Relaxed point defects in GeS (Pnma)

Each is one defect in a periodic cell, named by the atoms that it adds and removes. Nearby atoms may have rearranged, and its site needn't be the most stable one. Unless it was free, the lattice is the bulk crystal's, which may come from another functional.

Mn in place of one Ge atom (Ge23MnS24, charge +3, atomic moments summing to 3.8 μB), loosely relaxed in r2SCAN+rVV10:
48
Lattice="0 -3.6045 -8.8481 0 -10.8135 0 -10.5729 0 -4.4241" pbc="T T T"
Ge -9.485 -9.9 -12.603
Ge -9.502 -6.324 -12.588
Mn -9.8 -13.515 -12.231
S -8.988 -8.113 -11.09
S -9.023 -11.583 -11.005
S -9.05 -4.637 -10.981
Ge -6.647 -11.65 -10.622
Ge -6.595 -8.054 -10.607
Ge -6.661 -4.459 -10.649
S -6.842 -9.849 -9.003
S -6.808 -6.266 -8.997
S -6.886 -2.658 -9.043
S -3.406 -11.724 -8.796
S -3.39 -8.134 -8.76
S -3.434 -4.525 -8.782
Ge -9.175 -9.9 -8.477
Ge -9.138 -6.301 -8.48
Ge -9.201 -2.713 -8.434
Ge -3.819 -2.714 -7.275
Ge -3.899 -9.94 -7.239
Ge -3.887 -6.342 -7.23
S -8.968 -11.704 -6.901
S -8.958 -8.088 -6.894
S -8.918 -4.512 -6.882
S -1.608 -9.903 -6.462
S -1.596 -6.316 -6.472
S -1.489 -2.7 -6.531
Ge -6.654 -4.49 -6.031
Ge -6.781 -11.642 -5.92
Ge -6.773 -8.184 -5.89
Ge -1.235 -11.677 -4.888
Ge -1.289 -8.106 -4.888
Ge -1.219 -4.529 -4.893
S -7.188 -6.276 -4.487
S -7.204 -2.703 -4.495
S -3.601 -11.791 -4.361
S -7.563 -9.925 -4.426
S -3.639 -8.128 -4.324
S -3.569 -4.529 -4.306
Ge -3.977 -9.979 -2.792
Ge -3.918 -6.342 -2.722
Ge -3.918 -2.743 -2.739
S -1.63 -9.913 -2.242
S -1.55 -6.315 -2.123
S -1.55 -2.678 -2.124
Ge -1.129 -8.155 -0.682
Ge -1.148 -0.84 -0.655
Ge -1.095 -4.496 -0.595

Mn in place of one Ge atom (Ge23MnS24, charge +1, atomic moments summing to 3.8 μB), loosely relaxed in r2SCAN+rVV10:
48
Lattice="0 -3.6045 -8.8481 0 -10.8135 0 -10.5729 0 -4.4241" pbc="T T T"
Ge -9.283 -9.9 -12.691
Ge -9.31 -6.324 -12.675
Mn -9.755 -13.506 -12.275
S -8.923 -8.111 -11.131
S -9.011 -11.575 -11.032
S -9.03 -4.631 -11.025
Ge -6.655 -11.671 -10.552
Ge -6.652 -4.479 -10.572
Ge -6.55 -8.077 -10.516
Ge -1.228 -8.122 -9.355
S -6.936 -2.675 -8.978
S -6.89 -9.872 -8.928
S -6.845 -6.281 -8.921
S -3.522 -11.762 -8.791
S -3.59 -8.145 -8.784
S -3.511 -4.52 -8.794
Ge -9.22 -9.875 -8.374
Ge -9.183 -6.283 -8.389
Ge -9.246 -2.709 -8.362
Ge -3.985 -9.958 -7.22
Ge -3.967 -6.343 -7.224
Ge -3.86 -2.743 -7.233
S -8.959 -11.716 -6.816
S -8.958 -8.072 -6.768
S -8.912 -4.496 -6.779
S -1.655 -9.892 -6.556
S -1.644 -6.311 -6.563
S -1.484 -2.7 -6.578
Ge -6.6 -4.473 -6.084
Ge -6.728 -11.606 -5.955
Ge -6.71 -8.178 -5.951
Ge -1.238 -11.658 -4.969
Ge -1.312 -8.097 -4.963
Ge -1.22 -4.55 -4.963
S -6.955 -6.275 -4.488
S -6.983 -2.675 -4.497
S -3.59 -11.768 -4.405
S -7.469 -9.917 -4.443
S -3.662 -8.12 -4.381
S -3.555 -4.516 -4.33
Ge -3.983 -9.958 -2.832
Ge -3.956 -6.341 -2.769
Ge -3.91 -2.713 -2.767
S -1.631 -9.924 -2.257
S -1.579 -6.337 -2.104
S -1.536 -2.694 -2.114
Ge -1.218 -8.181 -0.655
Ge -1.2 -0.843 -0.653

Mn in place of one Ge atom (Ge23MnS24, charge -1, atomic moments summing to 4 μB), loosely relaxed in r2SCAN+rVV10:
48
Lattice="0 -3.6045 -8.8481 0 -10.8135 0 -10.5729 0 -4.4241" pbc="T T T"
Ge -9.33 -9.896 -12.656
Ge -9.342 -6.307 -12.647
Mn -9.868 -13.508 -12.344
S -8.935 -8.101 -11.094
S -9.047 -11.594 -11.029
S -9.04 -4.601 -11.034
Ge -6.695 -11.68 -10.593
Ge -6.686 -4.474 -10.603
Ge -6.567 -8.077 -10.519
S -6.916 -2.679 -8.99
S -6.864 -9.889 -8.935
S -6.838 -6.274 -8.926
S -3.394 -11.785 -8.795
S -3.547 -8.133 -8.797
S -3.405 -4.492 -8.789
Ge -9.213 -9.886 -8.399
Ge -9.196 -6.294 -8.414
Ge -9.244 -2.705 -8.386
Ge -3.896 -9.972 -7.247
Ge -3.89 -6.318 -7.234
Ge -3.875 -2.73 -7.228
S -8.967 -11.723 -6.822
S -8.956 -8.078 -6.781
S -8.935 -4.494 -6.789
S -1.598 -9.913 -6.523
S -1.6 -6.314 -6.503
S -1.556 -2.729 -6.442
Ge -6.641 -4.471 -6.058
Ge -6.702 -11.601 -5.996
Ge -6.69 -8.162 -5.996
Ge -1.295 -11.689 -4.897
Ge -1.333 -8.113 -4.91
Ge -1.313 -4.566 -4.8
S -7.432 -9.899 -4.495
S -7.005 -6.286 -4.489
S -7.024 -2.664 -4.494
S -3.66 -11.743 -4.378
S -3.699 -8.127 -4.377
S -3.678 -4.523 -4.364
Ge -3.977 -9.938 -2.789
Ge -3.937 -6.333 -2.748
Ge -3.91 -2.724 -2.743
S -1.586 -9.914 -2.297
S -1.595 -6.324 -2.212
S -1.56 -2.691 -2.195
Ge -1.223 -4.521 -0.659
Ge -1.062 -8.329 -0.592
Ge -1.082 -0.698 -0.602

Mn in place of one Ge atom (Ge23MnS24, charge -3, atomic moments summing to 3.9 μB), loosely relaxed in r2SCAN+rVV10:
48
Lattice="0 -3.6045 -8.8481 0 -10.8135 0 -10.5729 0 -4.4241" pbc="T T T"
Ge -9.474 -9.882 -12.588
Ge -9.499 -6.321 -12.618
Mn -9.92 -13.522 -12.183
S -9.047 -11.595 -10.992
S -8.926 -8.104 -11.007
S -9.047 -4.63 -11.013
Ge -6.666 -4.496 -10.675
Ge -6.675 -11.687 -10.64
Ge -6.558 -8.086 -10.547
S -6.795 -9.91 -8.957
S -6.855 -2.701 -9.037
S -6.798 -6.272 -8.945
S -3.52 -8.13 -8.829
S -3.241 -11.786 -8.746
S -3.2 -4.413 -8.716
Ge -9.177 -9.913 -8.521
Ge -9.168 -6.309 -8.505
Ge -9.189 -2.7 -8.454
Ge -3.79 -9.97 -7.244
Ge -3.763 -6.273 -7.229
Ge -3.796 -2.675 -7.147
S -8.934 -11.725 -6.902
S -8.936 -8.11 -6.87
S -8.947 -4.496 -6.852
S -1.542 -9.895 -6.464
S -1.557 -6.324 -6.439
S -1.541 -2.702 -6.308
Ge -6.681 -4.479 -6.054
Ge -6.731 -11.602 -5.953
Ge -6.731 -8.179 -5.976
Ge -1.326 -11.685 -4.79
Ge -1.392 -8.102 -4.796
Ge -1.417 -4.542 -4.556
S -7.528 -9.899 -4.48
S -7.107 -6.288 -4.506
S -3.835 -4.526 -4.513
S -7.128 -2.685 -4.5
S -3.695 -11.666 -4.355
S -3.777 -8.155 -4.432
Ge -4.059 -6.325 -2.872
Ge -3.969 -2.725 -2.82
Ge -3.872 -9.891 -2.666
S -1.751 -6.32 -2.39
S -1.67 -2.779 -2.417
S -1.518 -9.915 -2.343
Ge -1.295 -4.544 -0.869
Ge -0.894 -8.475 -0.527
Ge -0.863 -0.556 -0.369

Mn in place of one Ge atom (Ge23MnS24, charge -2, atomic moments summing to 4.5 μB), loosely relaxed in r2SCAN+rVV10:
48
Lattice="0 -3.6045 -8.8481 0 -10.8135 0 -10.5729 0 -4.4241" pbc="T T T"
Ge -9.412 -9.869 -12.629
Ge -9.399 -6.319 -12.626
Mn -9.868 -13.514 -12.266
S -9.053 -11.585 -11.017
S -8.921 -8.091 -11.044
S -9.032 -4.611 -11.009
Ge -6.699 -11.673 -10.6
Ge -6.677 -4.471 -10.613
Ge -6.558 -8.078 -10.514
S -6.908 -2.674 -8.995
S -6.83 -9.896 -8.926
S -6.816 -6.266 -8.924
S -3.293 -11.807 -8.802
S -3.545 -8.128 -8.849
S -3.304 -4.44 -8.74
Ge -9.18 -6.298 -8.452
Ge -9.199 -9.886 -8.429
Ge -9.237 -2.69 -8.392
Ge -3.816 -9.982 -7.298
Ge -3.809 -6.295 -7.245
Ge -3.838 -2.691 -7.191
S -8.946 -11.71 -6.827
S -8.922 -8.085 -6.813
S -8.939 -4.49 -6.811
S -1.563 -9.913 -6.516
S -1.584 -6.33 -6.457
S -1.578 -2.731 -6.325
Ge -6.646 -4.469 -6.054
Ge -6.701 -11.6 -5.954
Ge -6.684 -8.157 -5.965
Ge -1.355 -8.111 -4.895
Ge -1.318 -11.699 -4.849
Ge -1.421 -4.557 -4.553
S -7.428 -9.888 -4.468
S -7.055 -6.275 -4.489
S -3.834 -4.56 -4.485
S -7.048 -2.679 -4.476
S -3.693 -11.688 -4.382
S -3.727 -8.187 -4.375
Ge -4.019 -6.341 -2.818
Ge -3.994 -2.752 -2.84
Ge -3.905 -9.948 -2.718
S -1.707 -6.287 -2.374
S -1.69 -2.787 -2.407
S -1.492 -9.916 -2.303
Ge -1.284 -4.524 -0.831
Ge -0.927 -8.447 -0.538
Ge -0.945 -0.567 -0.527

Mn in place of one Ge atom (Ge23MnS24, atomic moments summing to 4.6 μB), loosely relaxed in r2SCAN+rVV10:
48
Lattice="0 -3.6045 -8.8481 0 -10.8135 0 -10.5729 0 -4.4241" pbc="T T T"
Ge -9.301 -9.89 -12.666
Ge -9.313 -6.312 -12.663
Mn -9.751 -13.505 -12.376
S -8.929 -8.097 -11.112
S -9.034 -11.586 -11.033
S -9.03 -4.608 -11.037
Ge -6.687 -11.669 -10.554
Ge -6.672 -4.483 -10.576
Ge -6.568 -8.075 -10.496
Ge -1.221 -8.119 -9.352
S -6.914 -2.683 -8.975
S -6.871 -9.877 -8.911
S -6.834 -6.279 -8.908
S -3.53 -11.755 -8.795
S -3.582 -8.135 -8.788
S -3.493 -4.531 -8.815
Ge -9.226 -9.879 -8.39
Ge -9.192 -6.295 -8.394
Ge -9.24 -2.71 -8.378
Ge -3.956 -9.949 -7.21
Ge -3.947 -6.33 -7.224
Ge -3.874 -2.754 -7.239
S -8.963 -11.722 -6.818
S -8.955 -8.076 -6.768
S -8.919 -4.497 -6.778
S -1.615 -6.323 -6.559
S -1.619 -9.914 -6.544
S -1.515 -2.711 -6.546
Ge -6.628 -4.469 -6.057
Ge -6.706 -11.613 -5.998
Ge -6.696 -8.145 -5.994
Ge -1.303 -8.112 -4.953
Ge -1.209 -4.554 -4.959
Ge -1.253 -11.685 -4.947
S -7.398 -9.897 -4.496
S -6.987 -6.273 -4.472
S -7.007 -2.671 -4.484
S -3.618 -11.774 -4.395
S -3.662 -8.117 -4.382
S -3.557 -4.524 -4.318
Ge -4 -9.956 -2.828
Ge -3.951 -6.342 -2.755
Ge -3.905 -2.724 -2.748
S -1.643 -9.914 -2.259
S -1.575 -6.34 -2.104
S -1.527 -2.687 -2.112
Ge -1.191 -0.834 -0.653
Ge -1.233 -8.178 -0.639

Mn in place of one Ge atom (Ge23MnS24, charge +2, atomic moments summing to 4.6 μB), loosely relaxed in r2SCAN+rVV10:
48
Lattice="0 -3.6045 -8.8481 0 -10.8135 0 -10.5729 0 -4.4241" pbc="T T T"
S -9.045 -11.675 -11.307
S -9.072 -4.539 -11.298
S -8.932 -8.106 -11.235
Ge -6.775 -11.691 -10.587
Ge -6.783 -4.482 -10.557
Ge -6.64 -8.084 -10.521
Ge -1.284 -11.755 -9.372
Ge -1.32 -4.468 -9.354
Ge -1.264 -8.119 -9.312
S -7.101 -9.899 -8.974
S -7.06 -6.287 -8.96
S -7.192 -2.665 -8.995
S -3.626 -11.76 -8.736
S -3.649 -8.153 -8.74
S -3.651 -4.533 -8.742
Ge -9.354 -6.335 -8.257
Ge -9.366 -9.917 -8.249
Ge -9.432 -2.701 -8.199
Ge -4.01 -9.965 -7.193
Ge -4.009 -6.362 -7.18
Ge -3.992 -2.746 -7.159
S -8.955 -8.168 -6.653
S -8.929 -4.523 -6.727
S -8.933 -11.66 -6.648
S -1.654 -9.904 -6.557
S -1.644 -6.297 -6.556
S -1.632 -2.69 -6.541
Ge -6.524 -11.664 -6.124
Ge -6.523 -8.067 -6.103
Ge -6.554 -4.453 -6.102
Ge -1.192 -11.693 -5.031
Ge -1.229 -8.099 -5.024
Ge -1.173 -4.487 -5.03
S -6.876 -9.884 -4.598
S -6.864 -6.266 -4.537
S -6.895 -2.66 -4.55
S -3.492 -11.745 -4.336
S -3.519 -8.128 -4.339
S -3.453 -4.52 -4.283
Mn -9.298 -9.936 -4.095
Ge -9.257 -6.28 -3.98
Ge -9.28 -2.734 -3.972
Ge -3.981 -9.948 -2.795
Ge -3.916 -6.347 -2.755
Ge -3.921 -2.719 -2.758
S -1.671 -9.924 -2.121
S -1.602 -6.331 -2.046
S -1.615 -2.688 -2.025

Mn in place of one Ge atom (Ge23MnS24, charge +1, atomic moments summing to 3.9 μB), relaxed in HSE06:
48
Lattice="0 -3.6045 -8.8481 0 -10.8135 0 -10.5729 0 -4.4241" pbc="T T T"
Ge -9.282 -9.889 -12.677
Ge -9.328 -6.341 -12.658
Mn -9.727 -13.519 -12.318
S -8.895 -8.11 -11.105
S -9.011 -11.576 -11.023
S -9.023 -4.648 -11.011
Ge -6.673 -11.663 -10.56
Ge -6.667 -4.476 -10.589
Ge -6.545 -8.068 -10.514
Ge -1.249 -8.128 -9.344
S -6.964 -2.678 -8.999
S -6.905 -9.864 -8.931
S -6.854 -6.263 -8.934
S -3.526 -11.762 -8.782
S -3.601 -8.144 -8.778
S -3.51 -4.522 -8.799
Ge -9.223 -9.87 -8.392
Ge -9.178 -6.285 -8.398
Ge -9.252 -2.706 -8.362
Ge -3.962 -9.961 -7.211
Ge -3.955 -6.336 -7.221
Ge -3.872 -2.747 -7.216
S -8.942 -11.703 -6.839
S -8.935 -8.071 -6.799
S -8.914 -4.501 -6.797
S -1.636 -6.308 -6.555
S -1.641 -9.889 -6.546
S -1.528 -2.7 -6.534
Ge -6.612 -4.477 -6.073
Ge -6.699 -11.629 -5.986
Ge -6.68 -8.166 -5.98
Ge -1.249 -11.657 -4.954
Ge -1.312 -8.095 -4.963
Ge -1.221 -4.543 -4.951
S -7.377 -9.918 -4.498
S -6.97 -6.284 -4.488
S -7.022 -2.679 -4.5
S -3.584 -11.764 -4.389
S -3.64 -8.117 -4.375
S -3.542 -4.521 -4.31
Ge -3.981 -9.953 -2.829
Ge -3.948 -6.342 -2.758
Ge -3.896 -2.712 -2.755
S -1.65 -9.922 -2.263
S -1.593 -6.339 -2.097
S -1.546 -2.697 -2.102
Ge -1.249 -8.184 -0.651
Ge -1.232 -0.844 -0.649

Mn in place of one Ge atom (Ge23MnS24, atomic moments summing to 4.6 μB), relaxed in HSE06:
48
Lattice="0 -3.6045 -8.8481 0 -10.8135 0 -10.5729 0 -4.4241" pbc="T T T"
Ge -9.289 -9.884 -12.668
Ge -9.312 -6.321 -12.667
Mn -9.716 -13.502 -12.376
S -8.917 -8.097 -11.102
S -9.037 -11.574 -11.026
S -9.038 -4.622 -11.031
Ge -6.698 -11.669 -10.562
Ge -6.687 -4.485 -10.582
Ge -6.569 -8.076 -10.495
Ge -1.236 -8.118 -9.34
S -6.936 -2.685 -8.989
S -6.883 -9.88 -8.914
S -6.847 -6.274 -8.914
S -3.525 -11.761 -8.789
S -3.588 -8.134 -8.79
S -3.488 -4.522 -8.812
Ge -9.221 -9.877 -8.377
Ge -9.191 -6.297 -8.382
Ge -9.243 -2.711 -8.373
Ge -3.948 -9.948 -7.213
Ge -3.939 -6.329 -7.227
Ge -3.872 -2.752 -7.224
S -8.954 -11.72 -6.819
S -8.95 -8.078 -6.763
S -8.919 -4.498 -6.777
S -1.62 -6.322 -6.562
S -1.624 -9.907 -6.545
S -1.529 -2.711 -6.533
Ge -6.636 -4.47 -6.053
Ge -6.702 -11.617 -6.008
Ge -6.692 -8.149 -5.999
Ge -1.249 -11.68 -4.95
Ge -1.303 -8.109 -4.956
Ge -1.202 -4.555 -4.961
S -7.368 -9.901 -4.508
S -6.984 -6.279 -4.474
S -7.014 -2.668 -4.484
S -3.606 -11.771 -4.4
S -3.653 -8.117 -4.39
S -3.538 -4.526 -4.311
Ge -4.001 -9.955 -2.843
Ge -3.94 -6.348 -2.761
Ge -3.893 -2.718 -2.752
S -1.661 -9.912 -2.269
S -1.582 -6.344 -2.09
S -1.531 -2.685 -2.101
Ge -1.219 -0.824 -0.659
Ge -1.252 -8.191 -0.642

Mn in place of one Ge atom (Ge23MnS24, charge -1, atomic moments summing to 4.1 μB), loosely relaxed in HSE06:
48
Lattice="0 -3.6045 -8.8481 0 -10.8135 0 -10.5729 0 -4.4241" pbc="T T T"
Ge -9.332 -9.882 -12.664
Ge -9.345 -6.318 -12.66
Mn -9.834 -13.516 -12.333
S -8.911 -8.095 -11.092
S -9.053 -11.577 -11.03
S -9.036 -4.627 -11.026
Ge -6.713 -11.679 -10.588
Ge -6.691 -4.474 -10.603
Ge -6.564 -8.075 -10.501
S -6.932 -2.681 -8.995
S -6.874 -9.891 -8.926
S -6.849 -6.266 -8.925
S -3.389 -11.789 -8.792
S -3.542 -8.127 -8.807
S -3.399 -4.49 -8.786
Ge -9.222 -9.882 -8.404
Ge -9.198 -6.299 -8.405
Ge -9.251 -2.708 -8.386
Ge -3.879 -9.968 -7.255
Ge -3.877 -6.318 -7.236
Ge -3.86 -2.729 -7.227
S -8.959 -11.717 -6.832
S -8.949 -8.085 -6.79
S -8.92 -4.498 -6.794
S -1.605 -9.911 -6.511
S -1.606 -6.312 -6.493
S -1.559 -2.733 -6.433
Ge -6.636 -4.473 -6.058
Ge -6.719 -11.606 -5.978
Ge -6.706 -8.155 -5.983
Ge -1.29 -11.689 -4.889
Ge -1.332 -8.109 -4.905
Ge -1.313 -4.568 -4.789
S -7.419 -9.894 -4.497
S -7.012 -6.275 -4.477
S -7.03 -2.681 -4.481
S -3.649 -11.736 -4.389
S -3.69 -8.13 -4.384
S -3.675 -4.524 -4.369
Ge -3.964 -9.938 -2.799
Ge -3.933 -6.333 -2.761
Ge -3.898 -2.719 -2.759
S -1.592 -9.911 -2.304
S -1.607 -6.32 -2.218
S -1.569 -2.701 -2.196
Ge -1.225 -4.527 -0.661
Ge -1.085 -8.326 -0.603
Ge -1.109 -0.702 -0.619

Mn in place of one Ge atom (Ge23MnS24, charge -2, atomic moments summing to 4.6 μB), relaxed in HSE06:
48
Lattice="0 -3.6045 -8.8481 0 -10.8135 0 -10.5729 0 -4.4241" pbc="T T T"
Ge -9.379 -9.858 -12.638
Ge -9.37 -6.338 -12.634
Mn -9.816 -13.51 -12.253
S -9.051 -11.56 -11.002
S -8.898 -8.096 -11.046
S -9.032 -4.635 -11.003
Ge -6.707 -11.672 -10.591
Ge -6.69 -4.475 -10.604
Ge -6.548 -8.08 -10.498
S -6.932 -2.677 -8.999
S -6.85 -9.898 -8.924
S -3.542 -8.128 -8.858
S -6.834 -6.263 -8.926
S -3.302 -11.826 -8.789
S -3.305 -4.422 -8.725
Ge -9.21 -9.882 -8.407
Ge -9.188 -6.303 -8.436
Ge -9.248 -2.695 -8.391
Ge -3.814 -9.983 -7.302
Ge -3.799 -6.293 -7.247
Ge -3.83 -2.69 -7.163
S -8.945 -11.716 -6.827
S -8.931 -8.082 -6.801
S -8.927 -4.494 -6.81
S -1.572 -9.914 -6.515
S -1.587 -6.327 -6.451
S -1.579 -2.731 -6.311
Ge -6.698 -11.598 -5.969
Ge -6.69 -8.16 -5.975
Ge -6.641 -4.466 -6.044
Ge -1.356 -8.11 -4.9
Ge -1.318 -11.692 -4.846
S -7.403 -9.893 -4.476
S -7.04 -6.281 -4.48
S -3.834 -4.561 -4.496
Ge -1.431 -4.553 -4.549
S -7.034 -2.668 -4.468
S -3.684 -11.684 -4.389
S -3.72 -8.185 -4.382
Ge -3.994 -2.756 -2.858
Ge -4.016 -6.335 -2.834
Ge -3.902 -9.943 -2.733
S -1.71 -6.288 -2.394
S -1.695 -2.79 -2.432
S -1.503 -9.917 -2.307
Ge -1.291 -4.526 -0.851
Ge -0.972 -8.449 -0.547
Ge -0.985 -0.561 -0.528

Mn in place of one Ge atom (Ge23MnS24, charge -3, atomic moments summing to 4.1 μB), relaxed in HSE06:
48
Lattice="0 -3.6045 -8.8481 0 -10.8135 0 -10.5729 0 -4.4241" pbc="T T T"
Ge -9.382 -9.869 -12.639
Ge -9.423 -6.326 -12.62
Mn -9.861 -13.513 -12.23
S -8.878 -8.098 -11.056
S -9.044 -11.571 -11.021
S -9.021 -4.621 -11.018
Ge -6.68 -11.678 -10.605
Ge -6.655 -4.483 -10.624
Ge -6.518 -8.089 -10.506
S -6.91 -2.686 -9.005
S -6.837 -9.909 -8.921
S -3.548 -8.129 -8.859
S -6.816 -6.264 -8.937
S -3.278 -11.82 -8.718
S -3.3 -4.395 -8.701
Ge -9.176 -6.299 -8.467
Ge -9.204 -9.889 -8.424
Ge -9.227 -2.698 -8.403
Ge -3.791 -9.967 -7.237
Ge -3.768 -6.282 -7.218
Ge -3.808 -2.676 -7.057
S -8.941 -11.719 -6.845
S -8.924 -8.074 -6.83
S -8.929 -4.5 -6.828
S -1.545 -9.909 -6.509
S -1.56 -6.328 -6.468
S -1.54 -2.734 -6.301
Ge -6.636 -4.471 -6.051
Ge -6.691 -11.607 -5.986
Ge -6.685 -8.174 -6.001
Ge -1.374 -8.101 -4.879
Ge -1.331 -11.685 -4.819
S -7.426 -9.898 -4.502
S -7.04 -6.294 -4.493
S -3.845 -4.554 -4.535
Ge -1.439 -4.53 -4.522
S -7.069 -2.674 -4.49
S -3.699 -11.687 -4.424
S -3.734 -8.191 -4.435
Ge -4.043 -6.357 -2.872
Ge -4.012 -2.739 -2.864
Ge -3.901 -9.943 -2.688
S -1.714 -2.791 -2.451
S -1.748 -6.31 -2.413
S -1.541 -9.893 -2.32
Ge -1.329 -4.547 -0.87
Ge -0.975 -8.446 -0.458
Ge -1.009 -0.545 -0.491

Mn in place of one Ge atom (Ge23MnS24, charge +3, atomic moments summing to 3.9 μB), loosely relaxed in HSE06:
48
Lattice="0 -3.6045 -8.8481 0 -10.8135 0 -10.5729 0 -4.4241" pbc="T T T"
Ge -9.497 -9.884 -12.551
Ge -9.512 -6.347 -12.551
Mn -9.822 -13.521 -12.303
S -9.045 -11.576 -10.994
S -8.995 -8.11 -11.042
S -9.069 -4.655 -10.986
Ge -6.672 -11.636 -10.657
Ge -6.687 -4.457 -10.681
Ge -6.592 -8.061 -10.617
S -6.931 -2.651 -9.091
S -6.864 -9.851 -9.022
S -6.829 -6.258 -9.03
S -3.386 -11.734 -8.768
S -3.404 -4.533 -8.774
S -3.308 -8.134 -8.728
Ge -9.177 -9.896 -8.48
Ge -9.13 -6.3 -8.483
Ge -9.215 -2.697 -8.448
Ge -3.862 -9.943 -7.222
Ge -3.854 -6.342 -7.212
Ge -3.844 -2.733 -7.236
S -8.964 -11.696 -6.927
S -8.949 -8.086 -6.914
S -8.945 -4.507 -6.91
S -1.579 -6.308 -6.457
S -1.528 -2.7 -6.505
S -1.597 -9.904 -6.435
Ge -6.754 -11.647 -5.957
Ge -6.7 -4.493 -6.021
Ge -6.739 -8.175 -5.924
Ge -1.245 -11.695 -4.874
Ge -1.276 -8.101 -4.87
Ge -1.227 -4.516 -4.888
S -7.509 -9.924 -4.496
S -7.253 -6.284 -4.497
S -7.265 -2.695 -4.511
S -3.595 -11.785 -4.33
S -3.612 -8.125 -4.306
S -3.555 -4.531 -4.28
Ge -3.972 -9.969 -2.773
Ge -3.899 -6.342 -2.71
Ge -3.903 -2.742 -2.718
S -1.627 -9.909 -2.227
S -1.522 -6.319 -2.118
S -1.52 -2.687 -2.125
Ge -1.148 -8.15 -0.675
Ge -1.163 -0.852 -0.659
Ge -1.061 -4.501 -0.628
